Relaxed structures from a DFT study of V on Al's site at the antiphase boundary on (110) in RhAl (Pm-3m)

They can include metastable forms and reference structures, such as a clean host or a free molecule. Learned potentials proposed many of the starting structures, and made any amorphous part.

A guest at one site (Al65Rh66V, net moment 2.2 μB), relaxed in r2SCAN:
132
Lattice="0 8.4251 0 -8.9361 0 0 -1.4894 0.828 23.3657" pbc="T T T"
Rh -8.933 1.668 0.926
Rh -5.955 1.668 0.925
Rh -2.976 1.668 0.922
Al -7.444 3.772 0.923
Al -4.469 3.772 0.927
Al -1.483 3.772 0.927
Rh -8.933 5.876 0.926
Rh -5.955 5.876 0.925
Rh -2.976 5.876 0.922
Al -7.444 7.984 0.926
Al -4.459 7.984 0.934
Al -1.493 7.984 0.935
Al -7.444 1.665 3.035
Al -4.467 1.665 3.035
Al -1.486 1.665 3.035
Rh -8.934 3.771 3.023
Rh -5.956 3.771 3.023
Rh -2.977 3.771 3.02
Al -7.444 5.876 3.035
Al -4.467 5.876 3.035
Al -1.486 5.876 3.035
Rh -8.933 7.984 3.023
Rh -5.956 7.984 3.022
Rh -2.976 7.984 3.023
Rh -8.934 1.662 5.117
Rh -5.956 1.662 5.116
Rh -2.977 1.662 5.116
Al -7.444 3.767 5.145
Al -4.466 3.767 5.144
Al -1.488 3.767 5.144
Rh -8.934 5.875 5.117
Rh -5.956 5.875 5.116
Rh -2.977 5.875 5.116
Al -7.444 7.979 5.146
Al -4.467 7.979 5.146
Al -1.486 7.979 5.146
Rh -8.935 3.756 7.2
Rh -5.956 3.756 7.2
Rh -2.977 3.756 7.2
Rh -8.934 7.968 7.201
Rh -5.955 7.969 7.201
Rh -2.976 7.969 7.2
Al -7.444 1.649 7.272
Al -4.466 1.649 7.271
Al -1.486 1.649 7.271
Al -7.443 5.861 7.272
Al -4.466 5.861 7.272
Al -1.486 5.861 7.271
Rh -8.932 1.575 9.303
Rh -5.954 1.576 9.303
Rh -2.975 1.575 9.303
Rh -8.932 5.787 9.302
Rh -5.953 5.788 9.303
Rh -2.974 5.788 9.303
Al -7.444 3.698 9.386
Al -4.466 3.698 9.386
Al -1.487 3.698 9.386
Al -7.444 7.91 9.386
Al -4.466 7.911 9.386
Al -1.487 7.91 9.386
Al -8.933 0.462 11.604
Al -5.954 0.462 11.604
Al -2.974 0.462 11.605
Al -8.932 4.675 11.606
Al -5.953 4.674 11.606
Al -2.975 4.675 11.607
Rh -7.445 2.584 11.689
Rh -4.466 2.585 11.689
Rh -1.488 2.584 11.689
Rh -7.444 6.797 11.689
Rh -4.466 6.797 11.688
Rh -1.488 6.797 11.689
Al -8.933 2.512 13.721
Al -5.955 2.512 13.721
Al -2.975 2.512 13.721
Al -8.933 6.722 13.721
Al -5.954 6.722 13.721
Al -2.975 6.722 13.721
Rh -7.442 4.616 13.789
Rh -4.464 4.617 13.792
Rh -1.485 4.616 13.79
Rh -7.444 8.829 13.79
Rh -4.464 8.829 13.788
Rh -1.485 8.829 13.791
Al -8.932 4.606 15.85
Al -5.957 4.606 15.847
Al -2.972 4.606 15.847
Al -8.932 8.818 15.847
Al -5.947 8.819 15.839
Al -2.981 8.819 15.839
Rh -7.443 2.5 15.873
Rh -4.464 2.499 15.877
Rh -1.484 2.5 15.874
Rh -7.443 6.709 15.873
Rh -4.464 6.709 15.877
Rh -1.484 6.708 15.874
Rh -7.425 8.814 17.948
Rh -1.503 8.814 17.95
Al -8.932 2.482 17.973
Al -5.954 2.496 17.958
Al -2.975 2.496 17.958
Rh -7.443 4.601 17.969
Rh -4.465 4.601 17.971
Rh -1.486 4.601 17.97
Al -8.932 6.721 17.973
Al -5.954 6.707 17.958
Al -2.975 6.708 17.959
Rh -4.465 8.813 17.977
Rh -7.425 2.52 20.075
Rh -4.465 2.492 20.077
Rh -1.504 2.52 20.077
Al -8.933 4.6 20.073
Al -5.94 4.601 20.073
Al -2.989 4.601 20.072
Rh -7.426 6.681 20.075
Rh -4.465 6.708 20.077
Rh -1.504 6.681 20.077
V -8.933 8.813 20.07
Al -5.974 8.813 20.073
Al -2.956 8.813 20.074
Al -8.933 2.479 22.168
Al -5.955 2.494 22.184
Al -2.975 2.495 22.184
Rh -7.444 4.6 22.188
Rh -4.465 4.6 22.187
Rh -1.486 4.6 22.189
Al -8.933 6.721 22.168
Al -5.955 6.706 22.184
Al -2.975 6.706 22.184
Rh -7.426 8.813 22.208
Rh -4.465 8.813 22.182
Rh -1.505 8.812 22.209

A guest at one site (Al65Rh66V), relaxed in r2SCAN:
132
Lattice="0 8.4251 0 -8.9361 0 0 -1.4894 0.828 23.3657" pbc="T T T"
Rh -8.933 1.665 0.919
Rh -5.955 1.665 0.919
Rh -2.975 1.664 0.919
Al -7.444 3.771 0.923
Al -4.465 3.77 0.922
Al -1.486 3.771 0.923
Rh -8.933 5.878 0.92
Rh -5.954 5.877 0.919
Rh -2.975 5.877 0.919
Al -7.444 7.983 0.922
Al -4.465 7.983 0.922
Al -1.486 7.983 0.923
Al -7.444 1.661 3.034
Al -4.465 1.661 3.032
Al -1.486 1.661 3.034
Rh -8.933 3.769 3.021
Rh -5.954 3.768 3.019
Rh -2.976 3.768 3.019
Al -7.444 5.873 3.034
Al -4.465 5.873 3.032
Al -1.486 5.873 3.034
Rh -8.933 7.98 3.021
Rh -5.955 7.98 3.018
Rh -2.975 7.98 3.018
Rh -8.934 1.657 5.12
Rh -5.954 1.657 5.115
Rh -2.977 1.657 5.115
Al -7.445 3.761 5.143
Al -4.465 3.761 5.141
Al -1.486 3.761 5.143
Rh -8.934 5.869 5.126
Rh -5.955 5.868 5.115
Rh -2.976 5.869 5.115
Al -7.444 7.975 5.143
Al -4.466 7.974 5.137
Al -1.487 7.975 5.142
Rh -8.934 3.731 7.213
Rh -5.956 3.752 7.2
Rh -2.975 3.751 7.2
Rh -8.934 7.976 7.207
Rh -5.953 7.961 7.197
Rh -2.978 7.961 7.197
Al -7.44 1.642 7.275
Al -4.465 1.643 7.269
Al -1.49 1.642 7.276
Al -7.444 5.853 7.273
Al -4.465 5.854 7.27
Al -1.485 5.853 7.272
Rh -5.953 1.577 9.301
Rh -2.975 1.575 9.303
Rh -8.932 5.782 9.304
Rh -5.951 5.786 9.308
Rh -2.977 5.785 9.307
Rh -8.931 1.555 9.375
Al -7.435 3.702 9.381
Al -4.467 3.694 9.384
Al -1.496 3.702 9.381
Al -7.42 7.897 9.358
Al -4.467 7.909 9.381
Al -1.511 7.895 9.359
V -8.939 0.422 11.565
Al -5.951 0.464 11.6
Al -2.98 0.463 11.602
Al -8.933 4.668 11.603
Al -5.939 4.671 11.605
Al -2.99 4.67 11.605
Rh -7.462 2.559 11.691
Rh -4.466 2.585 11.695
Rh -1.469 2.558 11.691
Rh -7.474 6.818 11.693
Rh -4.466 6.803 11.694
Rh -1.461 6.816 11.697
Al -8.933 2.518 13.734
Al -5.95 2.519 13.726
Al -2.98 2.519 13.726
Al -5.953 6.732 13.725
Al -2.978 6.731 13.727
Rh -7.438 4.626 13.778
Rh -4.464 4.624 13.796
Rh -1.491 4.624 13.779
Al -8.933 6.726 13.75
Rh -7.451 8.839 13.775
Rh -4.464 8.835 13.798
Rh -1.479 8.84 13.777
Al -8.932 4.612 15.849
Al -8.933 8.827 15.849
Rh -7.44 2.506 15.874
Rh -4.464 2.506 15.881
Rh -1.488 2.505 15.875
Al -5.956 4.613 15.853
Al -2.973 4.613 15.853
Rh -7.441 6.719 15.879
Rh -4.464 6.716 15.88
Rh -1.488 6.719 15.879
Al -5.952 8.825 15.857
Al -2.978 8.825 15.858
Al -8.933 2.502 17.961
Al -5.954 2.502 17.964
Al -2.975 2.502 17.964
Rh -7.444 4.607 17.974
Rh -4.465 4.607 17.976
Rh -1.486 4.607 17.975
Al -8.933 6.713 17.963
Al -5.953 6.714 17.965
Al -2.977 6.713 17.966
Rh -7.445 8.82 17.974
Rh -4.465 8.82 17.978
Rh -1.485 8.82 17.975
Rh -7.444 2.498 20.075
Rh -4.465 2.498 20.077
Rh -1.486 2.498 20.076
Al -8.933 4.604 20.072
Al -5.954 4.604 20.073
Al -2.976 4.604 20.073
Rh -7.444 6.711 20.076
Rh -4.465 6.71 20.077
Rh -1.486 6.711 20.076
Al -8.933 8.817 20.074
Al -5.955 8.817 20.073
Al -2.975 8.817 20.074
Al -8.933 2.495 22.181
Al -5.955 2.496 22.181
Al -2.975 2.495 22.181
Rh -7.444 4.601 22.18
Rh -4.465 4.601 22.181
Rh -1.486 4.602 22.18
Al -8.933 6.708 22.181
Al -5.955 6.708 22.181
Al -2.975 6.708 22.181
Rh -7.444 8.814 22.18
Rh -4.465 8.814 22.181
Rh -1.486 8.814 22.18

A guest at one site (Al65Rh66V), relaxed in r2SCAN:
132
Lattice="0 8.4251 0 -8.9361 0 0 -1.4894 0.828 23.3657" pbc="T T T"
Rh -8.933 1.666 0.919
Rh -5.954 1.666 0.918
Rh -2.975 1.666 0.919
Al -7.443 3.772 0.923
Al -4.466 3.772 0.923
Al -1.486 3.772 0.923
Rh -8.933 5.879 0.919
Rh -5.955 5.879 0.919
Rh -2.976 5.879 0.919
Al -7.443 7.985 0.923
Al -4.466 7.985 0.923
Al -1.486 7.985 0.923
Al -7.444 1.664 3.032
Al -4.466 1.664 3.033
Al -1.487 1.664 3.032
Rh -8.934 3.771 3.018
Rh -5.955 3.771 3.017
Rh -2.976 3.771 3.018
Al -7.444 5.877 3.033
Al -4.466 5.877 3.032
Al -1.487 5.877 3.033
Rh -8.934 7.983 3.018
Rh -5.955 7.984 3.017
Rh -2.975 7.984 3.018
Rh -8.934 1.661 5.114
Rh -5.956 1.661 5.114
Rh -2.976 1.661 5.114
Al -7.444 3.767 5.142
Al -4.466 3.767 5.14
Al -1.487 3.766 5.142
Rh -8.934 5.874 5.116
Rh -5.956 5.875 5.113
Rh -2.977 5.874 5.113
Al -7.445 7.979 5.143
Al -4.466 7.979 5.14
Al -1.487 7.979 5.142
Rh -8.935 3.754 7.2
Rh -5.955 3.757 7.196
Rh -2.977 3.756 7.196
Rh -8.935 7.969 7.202
Rh -5.954 7.968 7.199
Rh -2.978 7.968 7.198
Al -7.444 1.648 7.273
Al -1.486 1.648 7.273
Al -4.466 1.651 7.266
Al -7.444 5.861 7.27
Al -4.465 5.861 7.268
Al -1.486 5.861 7.271
Rh -8.933 1.579 9.309
Rh -5.952 1.581 9.302
Rh -2.976 1.581 9.3
Rh -8.931 5.786 9.307
Rh -5.953 5.789 9.302
Rh -2.975 5.787 9.302
Al -7.441 3.698 9.379
Al -4.468 3.696 9.381
Al -1.49 3.698 9.38
Al -7.441 7.911 9.381
Al -4.466 7.911 9.381
Al -1.492 7.91 9.382
Al -8.933 0.436 11.592
Al -5.947 0.455 11.595
Al -2.981 0.456 11.596
Al -8.932 4.681 11.598
Al -5.95 4.673 11.6
Al -2.978 4.672 11.601
Rh -7.45 2.57 11.706
Rh -4.468 2.585 11.698
Rh -1.479 2.571 11.707
Rh -7.438 6.794 11.699
Rh -4.466 6.794 11.691
Rh -1.496 6.794 11.7
V -8.931 2.519 13.681
Al -5.942 2.508 13.738
Al -2.987 2.508 13.736
Al -8.933 6.722 13.723
Al -5.945 6.724 13.725
Al -2.985 6.724 13.725
Rh -7.446 4.602 13.79
Rh -4.464 4.62 13.799
Rh -1.482 4.602 13.791
Rh -7.453 8.845 13.784
Rh -4.464 8.824 13.798
Rh -1.475 8.845 13.786
Rh -7.441 2.499 15.874
Rh -4.463 2.499 15.891
Rh -1.487 2.499 15.875
Al -8.932 4.602 15.858
Al -5.955 4.606 15.858
Al -2.974 4.606 15.858
Rh -7.44 6.712 15.87
Rh -4.464 6.711 15.883
Rh -1.487 6.712 15.872
Al -8.932 8.822 15.857
Al -5.956 8.819 15.855
Al -2.973 8.819 15.855
Al -8.932 2.497 17.962
Al -5.953 2.497 17.972
Al -2.976 2.497 17.972
Rh -7.443 4.603 17.978
Rh -4.465 4.604 17.978
Rh -1.487 4.603 17.979
Al -8.932 6.71 17.962
Al -5.957 6.71 17.965
Al -2.972 6.71 17.966
Rh -7.443 8.815 17.977
Rh -4.465 8.813 17.977
Rh -1.487 8.815 17.978
Rh -7.445 2.495 20.078
Rh -4.465 2.495 20.078
Rh -1.485 2.496 20.079
Al -8.933 4.603 20.075
Al -5.955 4.603 20.075
Al -2.976 4.603 20.076
Rh -7.444 6.708 20.077
Rh -4.465 6.708 20.077
Rh -1.486 6.708 20.078
Al -8.933 8.814 20.074
Al -5.954 8.814 20.075
Al -2.976 8.814 20.076
Al -8.932 2.495 22.183
Al -5.955 2.495 22.182
Al -2.975 2.495 22.182
Rh -7.444 4.601 22.181
Rh -4.465 4.601 22.182
Rh -1.486 4.601 22.181
Al -8.933 6.708 22.181
Al -5.954 6.707 22.181
Al -2.976 6.708 22.181
Rh -7.444 8.814 22.181
Rh -4.465 8.814 22.182
Rh -1.486 8.814 22.181

A guest at one site (Al65Rh66V, net moment 1.9 μB), relaxed in r2SCAN with forces of up to 0.24 eV/Å left:
132
Lattice="0 8.4251 0 -8.9361 0 0 -1.4894 0.828 23.3657" pbc="T T T"
Rh -8.933 1.666 0.92
Rh -5.955 1.666 0.919
Rh -2.976 1.666 0.92
Al -7.444 3.772 0.924
Al -4.466 3.772 0.923
Al -1.487 3.772 0.923
Rh -8.933 5.879 0.92
Rh -5.955 5.879 0.919
Rh -2.976 5.879 0.92
Al -7.443 7.985 0.925
Al -4.466 7.984 0.924
Al -1.486 7.985 0.924
Al -7.444 1.664 3.033
Al -4.466 1.664 3.032
Al -1.487 1.664 3.032
Rh -8.934 3.772 3.018
Rh -5.955 3.771 3.018
Rh -2.976 3.772 3.018
Al -7.444 5.877 3.033
Al -4.466 5.877 3.033
Al -1.487 5.877 3.033
Rh -8.934 7.984 3.018
Rh -5.955 7.984 3.017
Rh -2.976 7.984 3.018
Rh -8.934 1.663 5.113
Rh -5.955 1.662 5.114
Rh -2.977 1.662 5.113
Al -7.445 3.767 5.143
Al -4.466 3.767 5.142
Al -1.487 3.767 5.143
Rh -8.935 5.875 5.114
Rh -5.956 5.875 5.114
Rh -2.977 5.875 5.114
Al -7.444 7.979 5.141
Al -4.466 7.979 5.142
Al -1.487 7.979 5.141
Rh -8.934 3.756 7.199
Rh -5.956 3.756 7.198
Rh -2.977 3.756 7.198
Rh -8.934 7.968 7.197
Rh -5.956 7.968 7.198
Rh -2.976 7.968 7.198
Al -7.444 1.65 7.268
Al -4.465 1.649 7.267
Al -1.486 1.649 7.268
Al -7.444 5.861 7.27
Al -4.466 5.861 7.268
Al -1.486 5.861 7.27
Rh -8.932 1.575 9.3
Rh -5.952 1.576 9.299
Rh -2.975 1.576 9.299
Rh -8.933 5.79 9.305
Rh -5.953 5.787 9.302
Rh -2.975 5.787 9.301
Al -7.446 3.698 9.386
Al -4.466 3.698 9.382
Al -1.486 3.697 9.387
Al -7.445 7.911 9.382
Al -4.466 7.908 9.381
Al -1.487 7.91 9.383
Al -8.932 0.462 11.601
Al -5.948 0.463 11.592
Al -2.98 0.463 11.593
Al -8.932 4.675 11.608
Al -5.956 4.675 11.604
Al -2.972 4.674 11.604
Rh -7.446 2.584 11.69
Rh -4.466 2.585 11.688
Rh -1.485 2.584 11.691
Rh -7.444 6.801 11.688
Rh -4.466 6.797 11.691
Rh -1.489 6.801 11.689
Al -8.933 2.504 13.73
Al -5.953 2.511 13.719
Al -2.977 2.511 13.719
Al -8.933 6.723 13.725
Al -5.952 6.719 13.72
Al -2.978 6.719 13.72
Rh -7.441 4.615 13.794
Rh -4.465 4.615 13.792
Rh -1.488 4.615 13.794
Rh -7.432 8.823 13.789
Rh -4.465 8.827 13.793
Rh -1.496 8.823 13.791
V -8.932 8.823 15.836
Rh -7.43 2.501 15.879
Rh -4.464 2.501 15.882
Rh -1.498 2.5 15.88
Al -8.933 4.605 15.853
Al -5.946 4.605 15.853
Al -2.983 4.606 15.853
Rh -7.432 6.706 15.873
Rh -4.464 6.706 15.883
Rh -1.497 6.707 15.875
Al -5.948 8.817 15.856
Al -2.981 8.817 15.856
Al -8.932 2.487 17.958
Al -5.954 2.498 17.968
Al -2.975 2.498 17.968
Rh -7.443 4.602 17.979
Rh -4.464 4.601 17.982
Rh -1.486 4.602 17.98
Al -8.933 6.722 17.952
Al -5.956 6.708 17.967
Al -2.973 6.708 17.967
Rh -7.429 8.815 17.984
Rh -4.464 8.814 17.986
Rh -1.5 8.816 17.986
Rh -7.444 2.495 20.081
Rh -4.465 2.497 20.08
Rh -1.486 2.495 20.082
Al -8.933 4.601 20.073
Al -5.958 4.601 20.077
Al -2.972 4.601 20.077
Rh -7.444 6.706 20.08
Rh -4.465 6.704 20.079
Rh -1.486 6.706 20.081
Al -8.932 8.813 20.073
Al -5.952 8.813 20.084
Al -2.978 8.813 20.084
Al -8.933 2.495 22.182
Al -5.955 2.495 22.183
Al -2.975 2.495 22.183
Rh -7.444 4.601 22.183
Rh -4.465 4.601 22.182
Rh -1.486 4.601 22.184
Al -8.933 6.706 22.182
Al -5.956 6.706 22.182
Al -2.975 6.706 22.182
Rh -7.445 8.813 22.183
Rh -4.465 8.813 22.184
Rh -1.485 8.813 22.184

A guest at one site (Al65Rh66V, net moment 2.3 μB), relaxed in r2SCAN:
132
Lattice="0 8.4251 0 -8.9361 0 0 -1.4894 0.828 23.3657" pbc="T T T"
Rh -8.952 1.666 0.947
Rh -5.937 1.666 0.945
Rh -2.976 1.666 0.92
Al -7.444 3.758 0.911
Al -4.466 3.772 0.926
Al -1.486 3.773 0.926
Rh -8.933 5.879 0.927
Rh -5.954 5.879 0.926
Rh -2.976 5.879 0.924
Al -7.444 7.998 0.911
Al -4.466 7.984 0.926
Al -1.486 7.984 0.926
Al -7.444 1.665 3.037
Al -4.46 1.664 3.044
Al -1.493 1.665 3.045
Rh -8.933 3.774 3.025
Rh -5.955 3.774 3.024
Rh -2.976 3.774 3.021
Al -7.444 5.877 3.034
Al -4.469 5.877 3.037
Al -1.484 5.877 3.037
Rh -8.933 7.982 3.025
Rh -5.956 7.982 3.024
Rh -2.976 7.982 3.021
Rh -8.934 1.663 5.119
Rh -5.956 1.663 5.118
Rh -2.977 1.663 5.12
Al -7.444 3.768 5.146
Al -4.467 3.768 5.145
Al -1.487 3.768 5.145
Rh -8.934 5.875 5.12
Rh -5.956 5.875 5.119
Rh -2.977 5.875 5.117
Al -7.445 7.979 5.146
Al -4.467 7.979 5.145
Al -1.487 7.978 5.146
Rh -8.934 3.756 7.202
Rh -5.955 3.757 7.201
Rh -2.977 3.757 7.202
Rh -8.934 7.969 7.202
Rh -5.956 7.969 7.202
Rh -2.977 7.969 7.202
Al -7.443 1.649 7.275
Al -4.466 1.65 7.273
Al -1.486 1.649 7.274
Al -7.444 5.862 7.273
Al -4.465 5.862 7.273
Al -1.487 5.862 7.272
Rh -8.931 1.576 9.305
Rh -5.952 1.576 9.304
Rh -2.975 1.575 9.304
Rh -8.933 5.788 9.304
Rh -5.953 5.788 9.304
Rh -2.974 5.788 9.304
Al -7.444 3.699 9.387
Al -4.466 3.699 9.387
Al -1.487 3.698 9.387
Al -7.444 7.911 9.388
Al -4.466 7.911 9.387
Al -1.487 7.911 9.388
Al -8.933 0.461 11.608
Al -5.954 0.462 11.607
Al -2.975 0.461 11.607
Al -8.933 4.674 11.607
Al -5.954 4.674 11.607
Al -2.974 4.674 11.607
Rh -7.446 2.584 11.689
Rh -4.466 2.585 11.69
Rh -1.488 2.584 11.69
Rh -7.444 6.796 11.691
Rh -4.467 6.797 11.69
Rh -1.488 6.796 11.69
Al -8.934 2.51 13.72
Al -5.955 2.51 13.72
Al -2.975 2.51 13.721
Al -8.933 6.723 13.721
Al -5.954 6.723 13.722
Al -2.976 6.723 13.722
Rh -7.442 4.616 13.792
Rh -4.464 4.616 13.793
Rh -1.485 4.616 13.793
Rh -7.443 8.829 13.793
Rh -4.464 8.828 13.793
Rh -1.485 8.828 13.793
Al -8.932 4.606 15.849
Al -5.954 4.607 15.849
Al -2.974 4.606 15.849
Al -8.932 8.817 15.849
Al -5.954 8.816 15.849
Al -2.974 8.817 15.849
Rh -7.443 2.497 15.875
Rh -4.464 2.497 15.874
Rh -1.485 2.497 15.876
Rh -7.443 6.71 15.875
Rh -4.464 6.71 15.878
Rh -1.484 6.71 15.875
Al -5.948 2.495 17.949
Al -8.933 2.495 17.958
Al -2.981 2.495 17.95
Rh -7.443 4.603 17.969
Rh -4.464 4.603 17.974
Rh -1.485 4.603 17.97
Al -8.933 6.708 17.961
Al -5.957 6.708 17.957
Al -2.972 6.708 17.957
Rh -7.444 8.811 17.969
Rh -4.464 8.811 17.974
Rh -1.485 8.811 17.97
Rh -7.425 2.494 20.047
Rh -1.504 2.494 20.049
Rh -4.465 2.494 20.075
Al -8.933 4.586 20.084
Al -5.955 4.601 20.068
Al -2.975 4.601 20.069
Rh -7.444 6.706 20.067
Rh -4.465 6.706 20.07
Rh -1.486 6.706 20.068
Al -8.933 8.827 20.084
Al -5.955 8.812 20.069
Al -2.975 8.812 20.069
V -8.933 2.494 22.18
Al -5.975 2.494 22.18
Al -2.955 2.494 22.18
Rh -7.426 4.627 22.179
Rh -4.465 4.598 22.18
Rh -1.504 4.627 22.181
Al -8.933 6.706 22.18
Al -5.941 6.707 22.18
Al -2.989 6.706 22.18
Rh -7.426 8.786 22.179
Rh -4.465 8.815 22.18
Rh -1.505 8.786 22.181
